Relaxed structures: amorphous Al0.9Sc0.1O0.91N0.39 on 4H-SiC

The learned potential PET-MAD made the insulator by melting and quenching. DFT then relaxed each cell, the stacks only partly.

A periodic stack with two interfaces, and hydrogen caps where the channel is cut (Al46C120H24N23O54Sc5Si120), relaxed in r2SCAN:
392
Lattice="9.2284 5.328 0 -9.2284 5.328 0 0 0 44.6075" pbc="T T T"
Si 1.541 2.654 0.041
Si 3.054 5.32 0.011
Si 4.555 7.96 0.004
Si -1.5 7.995 0.13
Si 1.538 7.977 0.093
C 6.144 7.087 0.524
C -0.01 1.77 0.617
C -4.618 4.403 0.642
C -1.549 4.43 0.592
C 1.52 4.435 0.611
C 4.601 4.434 0.585
C 7.696 4.453 0.64
C -6.155 7.074 0.585
C -3.065 7.082 0.604
C 1.525 9.759 0.627
C 0.01 7.091 0.678
C 3.058 7.077 0.671
Si -0.003 1.771 2.513
Si -4.613 4.433 2.511
Si -1.541 4.439 2.495
Si 1.534 4.44 2.507
Si 4.612 4.437 2.488
Si 7.692 4.446 2.517
Si -6.149 7.097 2.491
Si -3.076 7.096 2.502
Si 0.002 7.097 2.544
Si 3.074 7.099 2.539
Si 6.151 7.101 2.482
Si 1.534 9.769 2.512
C -1.538 0.888 3.142
C 1.538 0.888 3.142
C -6.152 3.552 3.142
C -3.076 3.552 3.142
C 0 3.552 3.142
C 3.076 3.552 3.142
C 6.152 3.552 3.142
C -4.614 6.216 3.142
C -1.538 6.216 3.142
C 1.538 6.216 3.142
C 4.614 6.216 3.142
C 0 8.88 3.142
Si -1.538 0.888 5.036
Si 1.538 0.888 5.036
Si -6.152 3.552 5.036
Si -3.076 3.552 5.036
Si 0 3.552 5.036
Si 3.076 3.552 5.036
Si 6.152 3.552 5.036
Si -4.614 6.216 5.036
Si -1.538 6.216 5.036
Si 1.538 6.216 5.036
Si 4.614 6.216 5.036
Si 0 8.88 5.036
C -3.076 1.776 5.666
C 0 1.776 5.666
C 3.076 1.776 5.666
C -7.69 4.44 5.666
C -4.614 4.44 5.666
C -1.538 4.44 5.666
C 1.538 4.44 5.666
C 4.614 4.44 5.666
C 7.69 4.44 5.666
C -3.076 7.104 5.666
C 0 7.104 5.666
C 3.076 7.104 5.666
Si -3.076 1.776 7.554
Si 0 1.776 7.554
Si 3.076 1.776 7.554
Si -7.69 4.44 7.554
Si -4.614 4.44 7.554
Si -1.538 4.44 7.554
Si 1.538 4.44 7.554
Si 4.614 4.44 7.554
Si 7.69 4.44 7.554
Si -3.076 7.104 7.554
Si 0 7.104 7.554
Si 3.076 7.104 7.554
C 0 0 8.178
C -4.614 2.664 8.178
C -1.538 2.664 8.178
C 1.538 2.664 8.178
C 4.614 2.664 8.178
C -6.152 5.328 8.178
C -3.076 5.328 8.178
C 0 5.328 8.178
C 3.076 5.328 8.178
C 6.152 5.328 8.178
C -1.538 7.992 8.178
C 1.538 7.992 8.178
Si 0 0 10.071
Si -4.614 2.664 10.071
Si -1.538 2.664 10.071
Si 1.538 2.664 10.071
Si 4.614 2.664 10.071
Si -6.152 5.328 10.071
Si -3.076 5.328 10.071
Si 0 5.328 10.071
Si 3.076 5.328 10.071
Si 6.152 5.328 10.071
Si -1.538 7.992 10.071
Si 1.538 7.992 10.071
C -3.076 1.776 10.702
C 0 1.776 10.702
C 3.076 1.776 10.702
C -7.69 4.44 10.702
C -4.614 4.44 10.702
C -1.538 4.44 10.702
C 1.538 4.44 10.702
C 4.614 4.44 10.702
C 7.69 4.44 10.702
C -3.076 7.104 10.702
C 0 7.104 10.702
C 3.076 7.104 10.702
H -3.076 1.776 11.772
H 0 1.776 11.772
H 3.076 1.776 11.772
H -7.69 4.44 11.772
H -4.614 4.44 11.772
H -1.538 4.44 11.772
H 1.538 4.44 11.772
H 4.614 4.44 11.772
H 7.69 4.44 11.772
H -3.076 7.104 11.772
H 0 7.104 11.772
H 3.076 7.104 11.772
H -3.076 1.776 15.632
H 0 1.776 15.632
H 3.076 1.776 15.632
H -7.69 4.44 15.632
H -4.614 4.44 15.632
H -1.538 4.44 15.632
H 1.538 4.44 15.632
H 4.614 4.44 15.632
H 7.69 4.44 15.632
H -3.076 7.104 15.632
H 0 7.104 15.632
H 3.076 7.104 15.632
C -3.076 1.776 16.702
C 0 1.776 16.702
C 3.076 1.776 16.702
C -7.69 4.44 16.702
C -4.614 4.44 16.702
C -1.538 4.44 16.702
C 1.538 4.44 16.702
C 4.614 4.44 16.702
C 7.69 4.44 16.702
C -3.076 7.104 16.702
C 0 7.104 16.702
C 3.076 7.104 16.702
Si 0 0 17.333
Si -4.614 2.664 17.333
Si -1.538 2.664 17.333
Si 1.538 2.664 17.333
Si 4.614 2.664 17.333
Si -6.152 5.328 17.333
Si -3.076 5.328 17.333
Si 0 5.328 17.333
Si 3.076 5.328 17.333
Si 6.152 5.328 17.333
Si -1.538 7.992 17.333
Si 1.538 7.992 17.333
C 0 0 19.227
C -4.614 2.664 19.227
C -1.538 2.664 19.227
C 1.538 2.664 19.227
C 4.614 2.664 19.227
C -6.152 5.328 19.227
C -3.076 5.328 19.227
C 0 5.328 19.227
C 3.076 5.328 19.227
C 6.152 5.328 19.227
C -1.538 7.992 19.227
C 1.538 7.992 19.227
Si -3.076 1.776 19.85
Si 0 1.776 19.85
Si 3.076 1.776 19.85
Si -7.69 4.44 19.85
Si -4.614 4.44 19.85
Si -1.538 4.44 19.85
Si 1.538 4.44 19.85
Si 4.614 4.44 19.85
Si 7.69 4.44 19.85
Si -3.076 7.104 19.85
Si 0 7.104 19.85
Si 3.076 7.104 19.85
C -3.076 1.776 21.738
C 0 1.776 21.738
C 3.076 1.776 21.738
C -7.69 4.44 21.738
C -4.614 4.44 21.738
C -1.538 4.44 21.738
C 1.538 4.44 21.738
C 4.614 4.44 21.738
C 7.69 4.44 21.738
C -3.076 7.104 21.738
C 0 7.104 21.738
C 3.076 7.104 21.738
Si -1.538 0.888 22.369
Si 1.538 0.888 22.369
Si -6.152 3.552 22.369
Si -3.076 3.552 22.369
Si 0 3.552 22.369
Si 3.076 3.552 22.369
Si 6.152 3.552 22.369
Si -4.614 6.216 22.369
Si -1.538 6.216 22.369
Si 1.538 6.216 22.369
Si 4.614 6.216 22.369
Si 0 8.88 22.369
C -1.538 0.888 24.262
C 1.538 0.888 24.262
C -6.152 3.552 24.262
C -3.076 3.552 24.262
C 0 3.552 24.262
C 3.076 3.552 24.262
C 6.152 3.552 24.262
C -4.614 6.216 24.262
C -1.538 6.216 24.262
C 1.538 6.216 24.262
C 4.614 6.216 24.262
C 0 8.88 24.262
Si -3.077 1.777 24.891
Si 0.001 1.775 24.885
Si 3.079 1.777 24.889
Si -7.691 4.445 24.89
Si -4.614 4.439 24.901
Si -1.54 4.436 24.914
Si 1.543 4.438 24.893
Si 4.613 4.445 24.902
Si 7.687 4.446 24.902
Si -3.073 7.107 24.886
Si 0.004 7.108 24.894
Si 3.076 7.105 24.882
C -3.06 7.126 26.749
C 3.081 7.12 26.749
C -3.079 1.79 26.789
C 0 1.782 26.758
C 3.09 1.788 26.765
C -4.612 4.441 26.815
C 1.547 4.442 26.791
C -7.689 4.467 26.78
C 4.608 4.467 26.809
C 7.683 4.47 26.828
C 0.013 7.127 26.785
C -1.541 4.433 26.854
Si 0.013 0.028 27.398
Si -1.533 2.621 27.435
Si 1.544 2.646 27.421
Si 0.016 5.349 27.367
Si -6.146 5.358 27.366
Si -3.087 5.374 27.428
Si 3.065 5.372 27.389
Si 6.128 5.365 27.417
Si -4.597 7.998 27.433
Si -1.533 8.004 27.396
Si 1.567 8.025 27.438
Si 4.609 7.978 27.416
O 0.097 5.386 29.033
O -3.146 5.55 29.045
O 0.054 0.094 29.091
O -1.477 2.399 29.088
N 1.507 2.553 29.13
O -6.165 5.365 29.061
O 3.006 5.475 29.088
O 6.081 5.482 29.116
O 4.532 7.87 29.072
N -4.559 8.008 29.12
O -1.511 8.047 29.053
N 1.683 8.059 29.132
Al 1.531 0.912 30.041
Al -6.003 3.581 30.026
Al 1.537 6.371 30.058
Sc -0.032 3.539 30.228
Sc 3.068 3.556 30.186
Al 6.027 3.593 30.244
Al -4.516 6.345 30.232
Al 7.622 6.204 30.251
Sc -1.563 6.315 30.339
Al 4.64 6.263 30.35
Sc 0.084 8.879 30.441
O -4.605 4.53 30.933
O -1.591 4.442 31.116
N 7.513 4.505 31.084
O -7.466 4.741 31.108
O -3.142 7.226 31.107
O 3.248 7.3 31.129
O -0.065 1.641 31.246
N 4.595 4.545 31.22
O 1.424 4.715 31.207
O -3.081 1.869 31.325
N 0.213 7.018 31.27
Al -3.126 3.756 31.556
N -5.935 7.062 31.582
Al -6.573 5.457 32.52
Al 4.283 3.285 32.555
Al 0.658 5.754 32.556
Al 7.235 4.259 32.853
Al 3.154 7.591 32.898
Al -0.073 1.712 33.059
Al 6.224 7.056 33.276
N -5.93 3.985 33.439
N -2.865 3.625 33.455
O 2.059 6.302 33.548
O -3.383 8.592 33.458
O 4.561 6.59 33.554
O -0.794 5.913 33.67
N 7.681 5.992 33.677
O -0.563 8.845 33.716
N 0.211 3.345 33.895
N -7.851 6.091 33.968
N 3.439 3.635 34.257
Al -1.295 4.31 34.294
Al -4.393 4.232 34.358
Al 3.42 5.523 34.487
Al 1.807 2.754 34.58
Al -0.901 7.383 34.644
Al -0.25 10.336 34.696
O -4.816 6.027 34.875
Al -4.14 7.803 35.011
Al -6.576 5.643 35.355
O -2.395 7.612 35.531
O -4.139 3.394 35.914
O 3.608 6.336 36.043
O 0.232 6.985 35.987
O -1.704 4.84 36.103
O 2.319 2.005 36.162
O -6.8 4.097 36.23
N -0.401 9.662 36.392
O 4.895 2.872 36.837
O 6.248 5.159 36.794
Al 0.97 8.48 36.759
Al -3.128 4.248 37.086
Al -0.667 5.947 37.131
Al 3.663 8.274 37.131
Al -2.489 8.581 37.073
Al 4.625 5.646 37.302
Al 3.256 2.889 37.468
Al 7.924 5.413 37.576
O 3.211 4.629 38.029
O -1.656 7.096 38.044
O -0.315 1.372 38.142
N 1.935 7.631 38.143
N -4.694 4.389 38.205
O 0.348 4.981 38.288
O 4.747 7.092 38.308
O -2.186 3.508 38.446
Al 1.972 5.813 38.749
O -1.926 9.483 38.702
O 2.792 1.798 38.763
Al 1.038 1.354 39.227
Al -5.739 5.506 39.203
Al -3.789 3.107 39.257
Al -0.638 3.775 39.34
O -7.5 5.002 39.47
Al -1.53 8.049 39.589
Al 1.642 8.539 39.745
N 0.382 2.615 40.47
O 2.14 5.852 40.541
O -1.181 4.916 40.63
N 0.044 8.062 40.629
O -4.967 5.574 40.746
O -3.467 3.269 40.94
N -2.6 7.487 40.944
O 3.048 8.379 40.85
Al -0.989 6.548 41.629
Sc 1.348 4.42 41.814
Al -3.996 6.559 41.798
Al -2.141 4.006 41.88
Al -4.992 4.089 41.894
Al 2.823 7.01 42.011
Al 0.094 1.768 42.137
Al 0.2 8.984 42.235
Al -2.966 8.803 42.263
N 0.07 0.052 42.799
N -3.211 5.155 42.817
N -0.077 5.449 42.842
O -1.376 2.684 42.881
O 6.235 5.097 42.901
N -4.463 7.959 42.852
O 1.399 2.695 42.993
O -6.047 5.078 42.98
O 2.885 5.462 42.959
O 4.253 7.879 42.974
O 1.501 7.957 43.013
O -1.301 8.14 43.045
Si 0.008 0.009 44.548
Si -0.023 5.349 44.548
Si 6.156 5.287 44.529
Si -4.62 7.971 44.529
Si -1.53 2.664 44.598
Si -6.147 5.271 44.57
Si -3.108 5.289 44.551

A periodic stack with two interfaces, and hydrogen caps where the channel is cut (Al46C120H24N23O54Sc5Si120), relaxed in r2SCAN:
392
Lattice="9.2284 5.328 0 -9.2284 5.328 0 0 0 44.6945" pbc="T T T"
Si 1.491 2.604 0.041
Si 4.583 2.65 0.036
Si -6.204 5.295 0.039
Si 3.062 5.302 0.023
Si 6.101 5.319 0.008
Si -1.577 7.94 0.036
Si -1.527 2.649 0.095
C -0.023 1.72 0.635
C -4.658 4.413 0.626
C -1.562 4.448 0.556
C 1.534 4.391 0.621
C 4.59 4.432 0.639
C -6.189 7.078 0.643
C 0.009 7.066 0.598
C 3.065 7.096 0.56
C 6.132 7.101 0.617
C 1.476 9.742 0.564
C 7.619 4.411 0.651
C -3.127 7.074 0.682
Si 0.001 1.759 2.521
Si 3.07 1.772 2.528
Si -4.622 4.434 2.514
Si 1.538 4.43 2.513
Si 4.617 4.436 2.525
Si 7.678 4.437 2.514
Si -1.541 4.452 2.489
Si -3.085 7.098 2.528
Si 0.008 7.095 2.485
Si 3.073 7.107 2.487
Si 6.146 7.101 2.52
Si 1.52 9.76 2.481
C -1.538 0.888 3.142
C 1.538 0.888 3.142
C -6.152 3.552 3.142
C -3.076 3.552 3.142
C 0 3.552 3.142
C 3.076 3.552 3.142
C 6.152 3.552 3.142
C -4.614 6.216 3.142
C -1.538 6.216 3.142
C 1.538 6.216 3.142
C 4.614 6.216 3.142
C 0 8.88 3.142
Si -1.538 0.888 5.036
Si 1.538 0.888 5.036
Si -6.152 3.552 5.036
Si -3.076 3.552 5.036
Si 0 3.552 5.036
Si 3.076 3.552 5.036
Si 6.152 3.552 5.036
Si -4.614 6.216 5.036
Si -1.538 6.216 5.036
Si 1.538 6.216 5.036
Si 4.614 6.216 5.036
Si 0 8.88 5.036
C -3.076 1.776 5.666
C 0 1.776 5.666
C 3.076 1.776 5.666
C -7.69 4.44 5.666
C -4.614 4.44 5.666
C -1.538 4.44 5.666
C 1.538 4.44 5.666
C 4.614 4.44 5.666
C 7.69 4.44 5.666
C -3.076 7.104 5.666
C 0 7.104 5.666
C 3.076 7.104 5.666
Si -3.076 1.776 7.554
Si 0 1.776 7.554
Si 3.076 1.776 7.554
Si -7.69 4.44 7.554
Si -4.614 4.44 7.554
Si -1.538 4.44 7.554
Si 1.538 4.44 7.554
Si 4.614 4.44 7.554
Si 7.69 4.44 7.554
Si -3.076 7.104 7.554
Si 0 7.104 7.554
Si 3.076 7.104 7.554
C 0 0 8.178
C -4.614 2.664 8.178
C -1.538 2.664 8.178
C 1.538 2.664 8.178
C 4.614 2.664 8.178
C -6.152 5.328 8.178
C -3.076 5.328 8.178
C 0 5.328 8.178
C 3.076 5.328 8.178
C 6.152 5.328 8.178
C -1.538 7.992 8.178
C 1.538 7.992 8.178
Si 0 0 10.071
Si -4.614 2.664 10.071
Si -1.538 2.664 10.071
Si 1.538 2.664 10.071
Si 4.614 2.664 10.071
Si -6.152 5.328 10.071
Si -3.076 5.328 10.071
Si 0 5.328 10.071
Si 3.076 5.328 10.071
Si 6.152 5.328 10.071
Si -1.538 7.992 10.071
Si 1.538 7.992 10.071
C -3.076 1.776 10.702
C 0 1.776 10.702
C 3.076 1.776 10.702
C -7.69 4.44 10.702
C -4.614 4.44 10.702
C -1.538 4.44 10.702
C 1.538 4.44 10.702
C 4.614 4.44 10.702
C 7.69 4.44 10.702
C -3.076 7.104 10.702
C 0 7.104 10.702
C 3.076 7.104 10.702
H -3.076 1.776 11.772
H 0 1.776 11.772
H 3.076 1.776 11.772
H -7.69 4.44 11.772
H -4.614 4.44 11.772
H -1.538 4.44 11.772
H 1.538 4.44 11.772
H 4.614 4.44 11.772
H 7.69 4.44 11.772
H -3.076 7.104 11.772
H 0 7.104 11.772
H 3.076 7.104 11.772
H -3.076 1.776 15.632
H 0 1.776 15.632
H 3.076 1.776 15.632
H -7.69 4.44 15.632
H -4.614 4.44 15.632
H -1.538 4.44 15.632
H 1.538 4.44 15.632
H 4.614 4.44 15.632
H 7.69 4.44 15.632
H -3.076 7.104 15.632
H 0 7.104 15.632
H 3.076 7.104 15.632
C -3.076 1.776 16.702
C 0 1.776 16.702
C 3.076 1.776 16.702
C -7.69 4.44 16.702
C -4.614 4.44 16.702
C -1.538 4.44 16.702
C 1.538 4.44 16.702
C 4.614 4.44 16.702
C 7.69 4.44 16.702
C -3.076 7.104 16.702
C 0 7.104 16.702
C 3.076 7.104 16.702
Si 0 0 17.333
Si -4.614 2.664 17.333
Si -1.538 2.664 17.333
Si 1.538 2.664 17.333
Si 4.614 2.664 17.333
Si -6.152 5.328 17.333
Si -3.076 5.328 17.333
Si 0 5.328 17.333
Si 3.076 5.328 17.333
Si 6.152 5.328 17.333
Si -1.538 7.992 17.333
Si 1.538 7.992 17.333
C 0 0 19.227
C -4.614 2.664 19.227
C -1.538 2.664 19.227
C 1.538 2.664 19.227
C 4.614 2.664 19.227
C -6.152 5.328 19.227
C -3.076 5.328 19.227
C 0 5.328 19.227
C 3.076 5.328 19.227
C 6.152 5.328 19.227
C -1.538 7.992 19.227
C 1.538 7.992 19.227
Si -3.076 1.776 19.85
Si 0 1.776 19.85
Si 3.076 1.776 19.85
Si -7.69 4.44 19.85
Si -4.614 4.44 19.85
Si -1.538 4.44 19.85
Si 1.538 4.44 19.85
Si 4.614 4.44 19.85
Si 7.69 4.44 19.85
Si -3.076 7.104 19.85
Si 0 7.104 19.85
Si 3.076 7.104 19.85
C -3.076 1.776 21.738
C 0 1.776 21.738
C 3.076 1.776 21.738
C -7.69 4.44 21.738
C -4.614 4.44 21.738
C -1.538 4.44 21.738
C 1.538 4.44 21.738
C 4.614 4.44 21.738
C 7.69 4.44 21.738
C -3.076 7.104 21.738
C 0 7.104 21.738
C 3.076 7.104 21.738
Si -1.538 0.888 22.369
Si 1.538 0.888 22.369
Si -6.152 3.552 22.369
Si -3.076 3.552 22.369
Si 0 3.552 22.369
Si 3.076 3.552 22.369
Si 6.152 3.552 22.369
Si -4.614 6.216 22.369
Si -1.538 6.216 22.369
Si 1.538 6.216 22.369
Si 4.614 6.216 22.369
Si 0 8.88 22.369
C -1.538 0.888 24.262
C 1.538 0.888 24.262
C -6.152 3.552 24.262
C -3.076 3.552 24.262
C 0 3.552 24.262
C 3.076 3.552 24.262
C 6.152 3.552 24.262
C -4.614 6.216 24.262
C -1.538 6.216 24.262
C 1.538 6.216 24.262
C 4.614 6.216 24.262
C 0 8.88 24.262
Si -3.073 1.788 24.851
Si 0.006 1.77 24.875
Si -7.689 4.445 24.923
Si -1.529 4.445 24.893
Si 1.548 4.435 24.892
Si 4.613 4.435 24.88
Si 7.686 4.442 24.892
Si -4.605 4.457 24.899
Si -6.141 7.108 24.912
Si -3.073 7.104 24.923
Si 0.003 7.106 24.892
Si 3.082 7.104 24.887
C -3.049 1.838 26.723
C 0.025 1.761 26.754
C 3.118 1.801 26.817
C 1.582 4.432 26.771
C -4.57 4.5 26.81
C -1.487 4.452 26.789
C 4.63 4.457 26.755
C 7.673 4.468 26.797
C -3.049 7.124 26.826
C 0.025 7.128 26.757
C 3.121 7.124 26.779
C -7.671 4.464 26.889
Si -4.58 2.728 27.326
Si -1.481 2.677 27.317
Si 6.115 5.401 27.307
Si 1.561 2.654 27.413
Si 0.061 5.348 27.394
Si 3.112 5.332 27.393
Si 9.198 5.328 27.431
Si -6.104 5.379 27.439
Si -1.505 8.001 27.425
Si 1.568 7.979 27.44
Si 4.657 2.719 27.51
Si -2.967 5.371 27.494
O 5.819 5.713 28.93
O 1.419 2.434 29.021
O -1.466 2.459 28.998
O -4.377 2.89 29.026
O 0.247 5.388 28.984
O 1.676 7.808 29.047
O -1.415 8.09 29.036
O -5.9 5.416 29.147
O -2.772 5.357 29.108
O 3.128 5.37 29.068
O 8.969 5.376 29.138
N 4.62 2.894 29.21
Al 1.584 6.176 29.743
Al -3.005 1.959 29.779
Al 0.052 1.769 29.859
Al 4.777 4.582 30.026
Al -5.037 4.139 30.141
Al -1.193 9.376 30.147
Al -5.21 6.851 30.21
O 6.494 4.458 30.901
Al -2.381 5.566 30.881
O -4.248 5.491 31.046
O -0.969 4.716 31.375
O 1.636 6.143 31.45
O 3.425 8.605 31.424
N -2.934 2.064 31.521
N 0.13 1.644 31.63
O 3.224 2.239 31.612
O -0.321 8.934 31.596
N 4.236 5.29 31.816
Al 3.092 6.867 32.141
Al 6.075 5.665 32.188
O -2.364 6.844 32.359
Al -1.401 2.204 32.514
Al 1.701 1.851 32.564
Al 3.576 3.74 32.616
Al 0.254 4.687 32.665
Al -0.771 7.649 32.803
Al -0.061 10.269 32.878
Al -6.011 4.211 32.982
N -7.454 5.413 33.195
N 1.866 3.676 33.376
N 7.524 5.809 33.429
O 0.087 6.246 33.505
O 4.901 3.021 33.692
O -0.913 3.507 33.655
Al -3.633 6.646 33.654
N 2.791 7.823 33.754
O -4.683 5.166 33.86
N -0.102 8.805 34.153
Al 1.012 7.269 34.663
O 5.071 5.714 34.9
Sc -7.592 4.834 35.229
Al 6.922 5.792 35.2
Al 5.121 3.947 35.253
Al 2 3.974 35.284
Al -0.849 3.313 35.387
O -3.158 6.471 35.4
Sc 3.759 7.236 35.439
O 2.066 5.838 35.552
O -2.145 2.092 35.84
Al -4.609 5.349 35.844
O -6.261 6.187 35.879
Al -0.77 8.94 35.896
O 3.606 3.505 36.002
O -0.032 0.054 36.154
N 0.729 3.019 36.178
N 6.698 4.113 36.214
N -0.197 7.202 36.289
O 2.042 8.384 36.285
N -4.619 3.565 36.507
N -1.579 4.51 36.718
Al -1.782 6.381 36.749
Al -2.91 3.313 36.834
Al 1.385 6.656 37.082
Al 3.579 2.127 37.155
Al 0.795 1.449 37.307
O -4.594 6.032 37.578
Al -0.168 3.981 37.929
Sc -6.206 3.747 38.13
O 1.201 5.142 38.059
O -7.616 5.318 38.198
Al -2.703 9.056 38.203
O -0.558 2.203 38.277
O 2.224 2.426 38.272
O 2.765 7.034 38.28
N -2.011 7.277 38.432
O 4.712 3.125 38.52
O 7.143 5.168 38.954
Sc -3.762 6.507 39.319
O -0.934 4.719 39.427
Al 2.202 5.754 39.415
Al -1.311 1.255 39.565
Al 3.237 3.008 39.617
O -3.978 4.452 39.908
Al -7.389 5.67 39.929
Al -0.851 6.721 39.946
N -6.808 3.944 40.392
Al -2.277 4.187 40.388
O 0.318 1.124 40.539
N 3.045 4.528 40.631
N 1.013 6.434 40.604
N -5.893 6.713 40.58
N -2.275 2.337 40.716
O -0.48 8.495 40.663
O -2.342 6.15 40.892
O 6.043 3.576 41.203
Al 1.18 8.172 41.226
Sc -5.212 4.321 41.536
Al 1.672 5.336 41.935
Al -1.458 9.238 41.93
Al 4.566 4.313 42.005
Al -0.102 1.545 42.225
Al -2.979 1.882 42.312
Al -3.067 7.134 42.286
Al -6.172 7.046 42.352
N 8.803 5.229 42.892
O 1.437 2.337 42.995
N 4.472 2.671 42.998
O -4.412 2.766 42.963
O 0.298 5.101 43.016
O 5.83 5.536 42.989
O 1.616 7.965 42.954
O -1.462 2.48 43.133
O 3.119 5.227 43.054
O -6.181 5.412 43.075
O -3.394 5.477 43.052
N -1.676 7.896 43.1
Si 0.025 5.294 44.612
Si 1.509 7.973 44.58
Si -0.126 10.566 44.586
Si -4.625 2.671 44.661
Si -3.153 5.339 44.668
